Relaxed structures from a DFT study of a Ge dangling bond (backed by three Ge) near the interface of GeO2 on Ge(001)

They can include metastable forms and reference structures, such as a clean host or a free molecule. Learned potentials proposed many of the starting structures, and made any amorphous part.

A reaction's end (FGe124H6O63, net moment 1 μB), relaxed in r2SCAN:
194
Lattice="11.3532 0 0 0 11.3532 0 0.4811 -0.3806 28.5721" pbc="T T T"
O 4.986 4.822 0.111
H 4.332 9.291 0.059
O 5.783 0.551 0.575
O 3.136 2.822 0.825
O 8.559 8.226 0.783
H 11.128 5.428 1.024
Ge 7.194 1.362 1.31
Ge 2.017 7.432 1.276
Ge 9.744 9.472 1.303
Ge 1.952 1.642 1.455
Ge 4.258 4.022 1.515
Ge 10.162 4.358 1.527
Ge 3.845 9.169 1.485
Ge 7.432 7.11 1.654
Ge 0.176 8.393 2.647
Ge 8.585 11.185 2.647
Ge 2.922 5.632 2.745
Ge 3.035 11.175 2.715
Ge 0.156 2.748 2.757
Ge 5.894 2.781 2.827
Ge 5.715 8.353 2.855
Ge 8.72 5.593 3.022
Ge 10.045 1.262 4.088
Ge 1.498 9.876 4.147
Ge 4.469 1.255 4.163
Ge 1.527 4.198 4.193
Ge 7.165 9.859 4.169
Ge 7.234 4.168 4.311
Ge 4.373 6.908 4.274
Ge 10.194 7.047 4.261
Ge 2.996 2.726 5.533
Ge 8.68 2.689 5.599
Ge 2.935 8.421 5.579
Ge 8.654 8.458 5.567
Ge 11.44 11.255 5.588
Ge 5.788 5.545 5.709
Ge 0.175 5.584 5.684
Ge 5.831 11.253 5.66
Ge 1.541 1.335 6.967
Ge 10.071 4.14 7.029
Ge 7.244 7.029 7.009
Ge 4.373 9.823 7.016
Ge 10.04 9.849 7.044
Ge 7.257 1.312 7.059
Ge 4.367 4.106 7.065
Ge 1.579 7.007 7.073
Ge 2.948 -0.09 8.395
Ge 0.149 2.736 8.437
Ge 8.638 5.584 8.411
Ge 5.811 8.42 8.442
Ge 11.47 8.414 8.447
Ge 8.649 -0.096 8.492
Ge 5.814 2.714 8.461
Ge 2.981 5.568 8.483
Ge 4.355 1.307 9.846
Ge 7.227 4.18 9.837
Ge 1.559 9.837 9.832
Ge 10.093 1.326 9.882
Ge 1.539 4.15 9.889
Ge 4.419 6.993 9.884
Ge 10.042 6.985 9.858
Ge 7.206 9.839 9.893
Ge 8.668 2.797 11.243
Ge 5.74 -0.102 11.278
Ge 11.518 -0.123 11.271
Ge 2.969 2.726 11.298
Ge 5.811 5.55 11.297
Ge 11.459 5.577 11.284
Ge 2.985 8.44 11.265
Ge 8.631 8.402 11.291
Ge 7.162 1.41 12.573
Ge 1.55 7.016 12.65
Ge 1.577 1.268 12.719
Ge 4.363 4.163 12.734
Ge 10.061 4.173 12.741
Ge 7.207 6.978 12.714
Ge 10.099 9.815 12.678
Ge 4.345 9.855 12.764
Ge 8.592 -0.027 13.871
Ge 5.792 2.736 14.133
Ge 11.515 2.694 14.085
Ge 2.91 5.602 14.106
Ge 5.742 8.38 14.126
Ge 11.551 8.4 14.142
Ge 8.653 5.626 14.16
Ge 2.956 -0.101 14.275
Ge 7.304 9.855 15.292
Ge 10.009 1.248 15.377
Ge 1.577 4.093 15.515
Ge 7.183 4.211 15.53
Ge 10.16 6.966 15.59
Ge 4.232 7.059 15.595
Ge 4.507 1.261 15.665
Ge 1.529 9.801 15.739
Ge 9.148 8.958 16.581
Ge 8.825 2.891 16.733
Ge 10.86 10.793 16.748
Ge 6.05 -0.213 16.892
Ge 3.31 3.026 16.927
Ge 11.288 5.226 16.919
Ge 5.59 5.522 16.875
O 9.957 4.11 17.289
Ge 2.933 8.415 17.278
O 4.414 4.32 17.437
O 6.261 6.471 18.228
O 8.371 8.868 18.188
O 8.204 2.247 18.316
H 0.487 5.54 18.292
O 10.767 0.205 18.373
O 2.498 2.537 18.429
Ge 4.717 9.739 18.4
H 6.68 2.037 18.489
O 2.062 7.394 18.53
F 5.751 1.962 18.771
O 10.637 7.496 19.297
O 3.911 11.048 19.272
O 1.095 9.71 19.575
Ge 0.929 7.977 19.748
Ge 9.184 8.432 19.67
O 5.495 8.777 19.682
O 7.145 4.28 19.79
Ge 6.339 7.25 19.801
Ge 8.423 3.081 19.871
Ge 11.111 10.795 19.904
O 10.033 3.693 20.011
Ge 2.808 3.011 20.082
O 4.095 4.178 20.141
O 7.957 7.501 20.466
O 9.746 9.862 20.523
O 1.427 3.879 20.699
Ge 5.681 4.462 20.767
Ge 4.068 0.216 20.917
O 11.653 0.667 20.991
O 5.665 6.192 21.045
O 3.074 1.629 21.103
O 8.12 1.927 21.143
Ge 11.168 3.842 21.334
O 5.721 0.545 21.407
O 1.198 7.588 21.433
O 3.502 10.265 21.923
O 10.863 5.393 22.037
Ge 6.644 1.856 22.089
O 5.911 3.447 22.169
O 10.811 2.706 22.601
O 5.68 8.446 22.587
Ge 11.338 1.044 22.67
Ge 0.39 6.716 22.735
O 10.123 -0.042 23.233
Ge 4.416 9.522 23.202
O 10.405 7.54 23.56
O 1.373 0.952 23.728
O 7.056 1.499 23.733
O 3.447 2.872 23.673
O 7.679 6.402 23.686
Ge 6.095 7.175 23.748
O 1.676 6.262 23.837
O 4.646 6.144 23.931
H 3.941 3.594 24.081
O 3.21 8.635 24.107
O 5.029 10.826 24.199
Ge 3.157 6.938 24.517
Ge 6.589 0.088 24.643
Ge 2.136 2.246 24.63
Ge 9.217 6.709 24.58
O 7.945 10.332 24.598
Ge 9.545 -0.303 24.873
O 0.996 3.541 24.893
O 10.044 5.239 25.067
O 6.016 8.216 25.171
O 10.479 9.752 25.55
H 9.524 0.956 25.714
Ge 11.225 4.306 25.97
O 8.724 7.603 26.016
O 2.808 1.55 26.084
O 3.058 6.675 26.247
O 6.46 0.667 26.293
Ge 7.083 7.997 26.52
O 1.695 10.2 26.466
O 10.359 3.006 26.779
O 0.453 7.731 26.912
Ge 11.527 9.447 26.886
Ge 2.66 0.147 27.094
O 0.825 5.106 27.213
O 6.373 6.599 27.284
Ge 1.727 6.618 27.413
O 4.205 10.76 27.45
O 6.91 9.441 27.494
Ge 5.945 10.927 27.543
O 8.1 4.349 27.648
Ge 9.342 3.225 28.204
Ge 6.93 5.405 28.44
O 10.794 9.919 28.41
O 1.774 0.608 28.532
O 8.594 1.651 28.518

A reaction's end (FGe124H6O63, net moment 1 μB), relaxed in r2SCAN:
194
Lattice="11.3532 0 0 0 11.3532 0 0.4811 -0.3806 28.5721" pbc="T T T"
O 4.987 4.833 0.102
H 4.333 9.266 0.056
O 5.776 0.567 0.595
O 3.148 2.82 0.816
O 8.563 8.218 0.784
H 11.128 5.421 1.014
Ge 7.205 1.362 1.314
Ge 2.018 7.429 1.289
Ge 9.748 9.462 1.308
Ge 1.955 1.643 1.432
Ge 4.267 4.022 1.505
Ge 10.167 4.353 1.53
Ge 3.848 9.158 1.484
Ge 7.436 7.101 1.654
Ge 8.59 11.178 2.646
Ge 0.166 2.74 2.75
Ge 2.929 5.624 2.744
Ge 0.179 8.387 2.654
Ge 3.037 11.17 2.697
Ge 5.903 2.784 2.823
Ge 5.719 8.344 2.853
Ge 8.726 5.587 3.024
Ge 4.473 1.248 4.146
Ge 10.055 1.253 4.083
Ge 1.506 9.871 4.143
Ge 1.536 4.187 4.187
Ge 7.171 9.85 4.165
Ge 7.243 4.16 4.314
Ge 4.38 6.897 4.273
Ge 10.201 7.038 4.262
Ge 3.005 2.714 5.524
Ge 8.69 2.678 5.596
Ge 2.942 8.412 5.573
Ge 8.66 8.448 5.563
Ge 0.095 11.245 5.584
Ge 5.833 11.246 5.647
Ge 5.795 5.535 5.709
Ge 0.184 5.572 5.677
Ge 1.552 1.323 6.959
Ge 7.263 1.297 7.049
Ge 10.084 4.13 7.023
Ge 7.255 7.017 7.004
Ge 4.383 9.812 7.007
Ge 10.048 9.836 7.037
Ge 4.376 4.089 7.06
Ge 1.587 6.993 7.067
Ge 2.959 -0.102 8.385
Ge 0.161 2.722 8.428
Ge 8.651 5.572 8.404
Ge 5.821 8.407 8.431
Ge 11.475 8.397 8.44
Ge 5.827 2.7 8.457
Ge 2.988 5.549 8.474
Ge 8.65 11.238 8.483
Ge 4.372 1.286 9.84
Ge 7.242 4.167 9.83
Ge 1.567 9.824 9.815
Ge 10.093 1.315 9.859
Ge 1.554 4.127 9.886
Ge 4.431 6.974 9.865
Ge 10.051 6.969 9.859
Ge 7.217 9.813 9.891
Ge 11.512 -0.134 11.237
Ge 8.679 2.78 11.237
Ge 2.996 8.42 11.237
Ge 5.753 -0.129 11.274
Ge 2.995 2.707 11.295
Ge 5.828 5.541 11.283
Ge 11.467 5.549 11.275
Ge 8.636 8.378 11.302
Ge 7.175 1.385 12.564
Ge 1.568 6.993 12.617
Ge 1.569 1.248 12.68
Ge 4.404 4.147 12.725
Ge 10.07 4.15 12.742
Ge 7.214 6.942 12.733
Ge 4.354 9.816 12.747
Ge 10.108 9.814 12.662
Ge 8.62 -0.022 13.878
Ge 5.824 2.71 14.134
Ge 11.541 2.676 14.073
Ge 2.948 5.597 14.072
Ge 5.753 8.352 14.136
Ge 11.561 8.38 14.087
Ge 2.911 -0.152 14.21
Ge 8.644 5.565 14.185
Ge 7.326 9.838 15.277
Ge 10.052 1.245 15.386
Ge 1.604 4.113 15.472
Ge 10.169 6.969 15.525
Ge 4.402 1.257 15.557
Ge 7.239 4.105 15.604
Ge 4.258 6.999 15.619
Ge 1.532 9.737 15.707
Ge 9.164 8.931 16.565
Ge 10.884 10.747 16.708
Ge 8.955 2.858 16.843
Ge 5.864 11.057 16.753
Ge 3.293 3.022 16.905
Ge 11.351 5.294 16.858
Ge 5.621 5.428 16.88
O 10.023 4.201 17.237
Ge 2.925 8.366 17.291
O 4.46 4.227 17.51
F 6.757 0.909 17.664
H 0.59 5.642 18.202
O 6.359 6.413 18.172
O 8.411 8.756 18.171
O 10.85 0.128 18.333
O 2.494 2.447 18.378
Ge 4.674 9.689 18.41
O 8.744 2.183 18.456
O 2.093 7.391 18.598
O 3.999 11.091 19.252
O 10.688 7.453 19.382
O 6.763 3.869 19.548
Ge 6.355 7.191 19.743
Ge 9.204 8.366 19.677
O 5.479 8.704 19.652
O 1.127 9.706 19.688
H 7.262 10.786 19.69
Ge 0.97 7.971 19.829
Ge 8.296 3.048 19.881
Ge 11.095 10.766 19.896
Ge 2.604 2.946 20.05
O 3.858 4.139 20.265
O 9.609 4.12 20.292
O 1.119 3.757 20.453
O 7.951 7.449 20.456
O 9.73 9.825 20.501
Ge 5.518 4.38 20.697
Ge 3.997 0.231 20.918
O 11.518 0.707 20.949
O 5.64 6.106 20.928
O 2.869 1.548 21.059
O 8.072 1.933 21.207
Ge 10.982 3.909 21.346
O 5.615 0.702 21.375
O 1.284 7.573 21.503
O 3.529 10.217 21.886
Ge 6.591 1.926 22.138
O 5.882 3.529 22.184
O 10.96 5.403 22.199
Ge 11.253 1.068 22.636
O 10.712 2.72 22.588
O 5.715 8.412 22.588
Ge 0.474 6.744 22.831
O 10.07 -0.04 23.227
Ge 4.451 9.504 23.18
O 3.402 2.824 23.595
O 10.489 7.579 23.648
O 1.298 0.95 23.684
O 7.745 6.443 23.727
O 6.993 1.549 23.777
Ge 6.154 7.193 23.797
O 1.749 6.271 23.936
H 3.914 3.541 23.988
O 4.713 6.157 24.003
O 3.258 8.643 24.12
O 5.043 10.837 24.146
Ge 2.104 2.215 24.585
Ge 9.276 6.743 24.634
Ge 3.231 6.961 24.588
O 7.939 10.367 24.634
Ge 6.574 0.11 24.664
Ge 9.544 -0.274 24.886
O 0.992 3.525 24.882
O 10.06 5.259 25.139
O 6.066 8.265 25.195
O 10.491 9.788 25.559
H 9.542 0.992 25.716
O 2.813 1.496 26.012
Ge 11.259 4.305 25.988
O 8.767 7.644 26.062
O 6.422 0.674 26.313
O 3.12 6.746 26.323
O 1.714 10.157 26.488
Ge 7.12 8.023 26.554
O 10.391 3.007 26.8
O 11.801 7.713 26.91
Ge 11.528 9.434 26.89
Ge 2.658 0.135 27.077
O 0.902 5.091 27.206
O 6.404 6.605 27.275
Ge 1.745 6.632 27.434
O 6.924 9.456 27.539
O 4.198 10.757 27.475
O 8.103 4.333 27.648
Ge 5.937 10.929 27.57
Ge 9.349 3.218 28.209
Ge 6.941 5.402 28.434
O 10.804 9.907 28.417
O 1.768 0.646 28.496
O 8.604 1.64 28.515

A reaction's end (FGe124H6O63, net moment 1 μB), relaxed in r2SCAN:
194
Lattice="11.3532 0 0 0 11.3532 0 0.4811 -0.3806 28.5721" pbc="T T T"
O 4.996 4.835 0.106
H 4.345 9.279 0.058
O 5.78 0.576 0.588
O 3.155 2.825 0.819
O 8.57 8.225 0.786
H 11.138 5.425 1.015
Ge 7.207 1.368 1.314
Ge 2.025 7.435 1.288
Ge 9.754 9.47 1.309
Ge 1.964 1.648 1.44
Ge 4.274 4.028 1.509
Ge 10.176 4.357 1.532
Ge 3.858 9.166 1.485
Ge 7.445 7.108 1.66
Ge 8.597 11.185 2.648
Ge 2.937 5.631 2.747
Ge 0.188 8.395 2.655
Ge 3.048 11.176 2.703
Ge 0.174 2.746 2.756
Ge 5.911 2.79 2.828
Ge 5.728 8.351 2.857
Ge 8.737 5.593 3.027
Ge 10.064 1.258 4.088
Ge 1.517 9.877 4.147
Ge 4.484 1.254 4.153
Ge 1.546 4.194 4.193
Ge 7.182 9.855 4.17
Ge 7.254 4.166 4.317
Ge 4.39 6.903 4.276
Ge 10.212 7.044 4.265
Ge 3.016 2.721 5.531
Ge 8.701 2.684 5.601
Ge 2.954 8.418 5.579
Ge 8.672 8.453 5.568
Ge 0.106 11.251 5.59
Ge 5.807 5.541 5.713
Ge 0.195 5.579 5.683
Ge 5.846 11.252 5.654
Ge 1.565 1.328 6.966
Ge 10.096 4.133 7.029
Ge 7.268 7.022 7.01
Ge 4.395 9.818 7.014
Ge 10.061 9.84 7.044
Ge 7.276 1.304 7.056
Ge 4.389 4.096 7.066
Ge 1.6 7 7.072
Ge 2.971 -0.097 8.395
Ge 0.175 2.727 8.436
Ge 8.663 5.574 8.411
Ge 5.837 8.415 8.437
Ge 11.492 8.403 8.448
Ge 8.667 -0.108 8.489
Ge 5.838 2.704 8.464
Ge 3.002 5.559 8.48
Ge 7.255 4.168 9.838
Ge 1.583 9.829 9.83
Ge 4.384 1.291 9.851
Ge 10.114 1.314 9.871
Ge 1.57 4.135 9.891
Ge 4.446 6.984 9.872
Ge 10.066 6.972 9.861
Ge 7.231 9.826 9.898
Ge 8.693 2.776 11.241
Ge 5.766 -0.122 11.289
Ge 11.534 -0.132 11.261
Ge 3.004 2.712 11.303
Ge 5.84 5.547 11.288
Ge 11.486 5.558 11.28
Ge 3.02 8.432 11.252
Ge 8.656 8.387 11.298
Ge 7.198 1.384 12.58
Ge 1.591 7.002 12.623
Ge 1.602 1.246 12.706
Ge 10.09 4.146 12.737
Ge 4.415 4.152 12.73
Ge 7.224 6.967 12.722
Ge 10.127 9.805 12.678
Ge 4.375 9.828 12.777
Ge 8.616 -0.055 13.894
Ge 5.843 2.724 14.138
Ge 11.553 2.67 14.081
Ge 2.957 5.599 14.08
Ge 8.67 5.595 14.143
Ge 0.245 8.383 14.109
Ge 5.774 8.364 14.161
Ge 2.967 -0.131 14.271
Ge 7.308 9.861 15.345
Ge 10.057 1.219 15.381
Ge 1.611 4.111 15.479
Ge 10.182 6.962 15.518
Ge 4.503 1.27 15.633
Ge 7.242 4.179 15.564
Ge 4.259 7.019 15.62
Ge 1.557 9.755 15.745
Ge 9.165 8.905 16.581
Ge 10.883 10.74 16.746
Ge 8.939 2.891 16.758
Ge 6.053 -0.157 16.907
Ge 3.319 3.03 16.901
Ge 11.339 5.267 16.865
Ge 5.616 5.461 16.891
O 10.09 4.088 17.322
Ge 2.974 8.392 17.314
O 4.485 4.232 17.517
H 0.585 5.649 18.196
O 6.31 6.443 18.2
O 8.451 8.519 18.159
O 10.856 0.16 18.361
O 8.447 2.204 18.364
O 2.523 2.451 18.377
Ge 4.752 9.753 18.397
F 7.982 -0.181 18.639
H 8.211 0.766 18.554
O 2.149 7.391 18.616
O 3.934 11.073 19.258
O 10.733 7.378 19.436
O 6.744 3.972 19.572
Ge 9.238 8.286 19.692
O 5.55 8.777 19.658
O 1.122 9.684 19.655
Ge 6.362 7.232 19.765
Ge 1.007 7.95 19.838
Ge 8.241 3.103 19.87
Ge 11.093 10.735 19.901
Ge 2.61 2.959 20.043
O 9.645 4.064 20.19
O 3.839 4.173 20.278
O 1.118 3.766 20.425
O 7.962 7.415 20.498
O 9.75 9.763 20.493
Ge 5.487 4.442 20.73
Ge 3.966 0.234 20.911
O 11.523 0.665 20.966
O 5.604 6.167 20.955
O 2.86 1.571 21.068
O 8.032 1.959 21.166
O 5.596 0.721 21.325
Ge 10.983 3.905 21.311
O 1.314 7.577 21.523
O 3.501 10.238 21.905
Ge 6.557 1.934 22.118
O 10.934 5.413 22.142
O 5.868 3.547 22.187
Ge 11.244 1.069 22.638
O 10.697 2.721 22.551
O 5.698 8.432 22.593
Ge 0.463 6.734 22.815
O 10.043 -0.014 23.239
Ge 4.427 9.512 23.187
O 3.396 2.834 23.606
O 10.474 7.569 23.625
O 1.286 0.961 23.688
O 6.981 1.543 23.747
O 7.724 6.446 23.717
Ge 6.134 7.201 23.789
O 1.725 6.257 23.935
H 3.91 3.545 24.008
O 4.695 6.161 23.985
O 3.236 8.641 24.121
O 5.027 10.848 24.147
Ge 2.093 2.225 24.59
Ge 9.259 6.745 24.619
Ge 3.21 6.955 24.578
O 7.925 10.368 24.635
Ge 6.564 0.114 24.655
Ge 9.53 -0.272 24.897
O 0.971 3.53 24.869
O 10.048 5.26 25.12
O 6.046 8.261 25.195
O 10.489 9.788 25.551
H 9.521 0.983 25.744
O 2.797 1.514 26.023
Ge 11.246 4.314 25.981
O 8.755 7.65 26.046
O 6.417 0.689 26.302
O 3.111 6.736 26.312
Ge 7.111 8.029 26.548
O 1.708 10.173 26.483
O 10.384 3.014 26.796
O 11.804 7.721 26.905
Ge 11.526 9.441 26.885
Ge 2.655 0.146 27.082
O 0.887 5.099 27.2
O 6.404 6.615 27.285
Ge 1.742 6.634 27.431
O 6.924 9.47 27.524
O 4.198 10.768 27.467
Ge 5.937 10.943 27.562
O 8.112 4.348 27.651
Ge 9.353 3.226 28.212
Ge 6.946 5.411 28.441
O 10.802 9.914 28.412
O 1.773 0.647 28.508
O 8.604 1.65 28.515

A reaction's end (FGe124H6O63, net moment 1 μB), relaxed in r2SCAN:
194
Lattice="11.3532 0 0 0 11.3532 0 0.4811 -0.3806 28.5721" pbc="T T T"
O 4.991 4.849 0.105
H 4.348 9.275 0.054
O 5.789 0.574 0.591
O 3.151 2.841 0.818
O 8.565 8.236 0.788
H 11.132 5.44 1.018
Ge 7.209 1.375 1.316
Ge 2.023 7.44 1.288
Ge 9.751 9.481 1.303
Ge 1.959 1.661 1.433
Ge 4.272 4.04 1.508
Ge 10.173 4.369 1.529
Ge 3.855 9.173 1.479
Ge 7.44 7.119 1.659
Ge 0.187 8.409 2.648
Ge 8.6 11.197 2.649
Ge 2.938 5.644 2.749
Ge 3.045 11.188 2.692
Ge 0.174 2.761 2.753
Ge 5.91 2.802 2.823
Ge 5.725 8.366 2.856
Ge 8.735 5.606 3.024
Ge 4.48 1.268 4.144
Ge 10.065 1.274 4.086
Ge 1.516 9.892 4.139
Ge 1.545 4.208 4.19
Ge 7.179 9.872 4.168
Ge 7.251 4.181 4.312
Ge 4.39 6.919 4.277
Ge 10.211 7.059 4.256
Ge 3.016 2.736 5.525
Ge 8.7 2.702 5.596
Ge 2.952 8.437 5.574
Ge 8.673 8.469 5.561
Ge 0.108 11.267 5.585
Ge 5.843 11.274 5.649
Ge 0.194 5.598 5.676
Ge 5.808 5.558 5.711
Ge 1.566 1.346 6.96
Ge 10.095 4.156 7.022
Ge 7.272 7.041 7.004
Ge 4.393 9.84 7.007
Ge 10.06 9.857 7.037
Ge 7.271 1.329 7.051
Ge 4.388 4.113 7.06
Ge 1.597 7.019 7.066
Ge 2.972 -0.076 8.392
Ge 0.175 2.749 8.424
Ge 8.666 5.598 8.411
Ge 5.842 8.44 8.425
Ge 11.49 8.423 8.445
Ge 8.662 -0.088 8.476
Ge 5.84 2.735 8.467
Ge 3.003 5.579 8.471
Ge 4.389 1.313 9.845
Ge 10.104 1.34 9.849
Ge 7.254 4.207 9.846
Ge 1.58 9.85 9.824
Ge 1.568 4.157 9.878
Ge 4.451 7.01 9.851
Ge 10.064 6.998 9.865
Ge 7.231 9.85 9.892
Ge 11.519 -0.104 11.24
Ge 8.689 2.793 11.232
Ge 3.032 8.452 11.235
Ge 5.769 -0.098 11.291
Ge 3.011 2.74 11.292
Ge 5.845 5.603 11.295
Ge 11.488 5.577 11.277
Ge 8.654 8.42 11.304
Ge 7.193 1.414 12.585
Ge 1.609 7.022 12.602
Ge 1.587 1.276 12.668
Ge 4.423 4.187 12.71
Ge 10.08 4.166 12.722
Ge 10.121 9.843 12.679
Ge 7.213 7.035 12.753
Ge 4.366 9.853 12.77
Ge 8.623 -0.002 13.919
Ge 5.825 2.745 14.143
Ge 11.556 2.692 14.063
Ge 2.974 5.621 14.075
Ge 8.653 5.609 14.131
Ge 0.272 8.419 14.074
Ge 2.946 -0.096 14.233
Ge 5.766 8.439 14.221
Ge 10.076 1.264 15.393
Ge 10.217 6.972 15.434
Ge 7.319 9.942 15.409
Ge 1.621 4.123 15.451
Ge 4.485 1.253 15.582
Ge 7.25 4.188 15.57
Ge 4.268 7.023 15.639
Ge 1.557 9.787 15.731
Ge 9.206 8.877 16.547
Ge 10.883 10.758 16.743
Ge 8.966 2.931 16.777
Ge 11.363 5.306 16.837
Ge 3.328 3.008 16.896
Ge 5.62 5.454 16.915
O 10.109 4.156 17.315
Ge 2.975 8.41 17.297
O 4.471 4.226 17.508
Ge 6.522 10.994 17.466
H 6.262 1.137 17.632
H 0.63 5.727 18.146
O 8.528 8.278 18.074
O 8.479 2.197 18.31
O 6.257 6.408 18.266
O 10.893 0.17 18.351
O 2.522 2.442 18.367
Ge 4.734 9.682 18.49
O 2.165 7.43 18.62
F 7.881 10.808 18.576
O 3.881 11.021 19.279
O 10.759 7.335 19.502
O 6.709 3.866 19.572
Ge 9.24 8.228 19.66
O 1.103 9.685 19.692
Ge 8.236 3.01 19.826
Ge 6.331 7.169 19.843
O 5.416 8.656 19.777
Ge 1.022 7.95 19.866
Ge 11.061 10.731 19.889
Ge 2.591 2.942 20.041
O 9.594 4.029 20.213
O 3.829 4.147 20.295
O 1.087 3.735 20.399
O 9.699 9.749 20.409
O 7.947 7.426 20.507
Ge 5.489 4.355 20.751
Ge 3.93 0.206 20.929
O 11.468 0.656 20.968
O 5.658 6.068 21.044
O 2.83 1.547 21.061
O 8.037 1.87 21.133
O 5.58 0.651 21.308
Ge 10.954 3.884 21.299
O 1.354 7.551 21.54
O 3.464 10.221 21.937
Ge 6.575 1.847 22.094
O 10.939 5.397 22.124
O 5.855 3.444 22.198
Ge 11.2 1.056 22.641
O 10.69 2.719 22.564
O 5.677 8.394 22.597
Ge 0.469 6.708 22.812
O 9.996 -0.024 23.241
Ge 4.41 9.478 23.195
O 3.363 2.792 23.577
O 10.476 7.549 23.614
O 1.239 0.931 23.697
O 7.015 1.456 23.719
O 7.721 6.424 23.724
Ge 6.125 7.166 23.794
H 3.912 3.472 23.986
O 4.689 6.125 24.006
O 1.714 6.225 23.952
O 3.225 8.607 24.135
O 5.024 10.807 24.156
Ge 2.069 2.193 24.579
Ge 9.26 6.734 24.614
Ge 3.202 6.921 24.589
Ge 6.567 0.061 24.658
O 7.927 10.31 24.679
Ge 9.524 -0.301 24.908
O 0.972 3.514 24.877
O 10.048 5.252 25.123
O 6.04 8.24 25.191
O 10.532 9.778 25.527
H 9.509 0.947 25.765
O 2.793 1.482 26.002
Ge 11.245 4.302 25.981
O 8.761 7.65 26.038
O 6.414 0.674 26.292
O 3.105 6.715 26.326
Ge 7.115 8.029 26.538
O 1.733 10.13 26.525
O 10.378 3.006 26.796
O 11.79 7.702 26.928
Ge 11.53 9.425 26.888
Ge 2.653 0.136 27.087
O 0.882 5.082 27.208
O 6.41 6.617 27.281
Ge 1.734 6.617 27.439
O 6.918 9.462 27.524
O 4.199 10.781 27.497
Ge 5.94 10.941 27.566
O 8.108 4.349 27.656
Ge 9.352 3.229 28.212
Ge 6.945 5.418 28.441
O 10.782 9.919 28.398
O 1.764 0.666 28.499
O 8.605 1.653 28.517
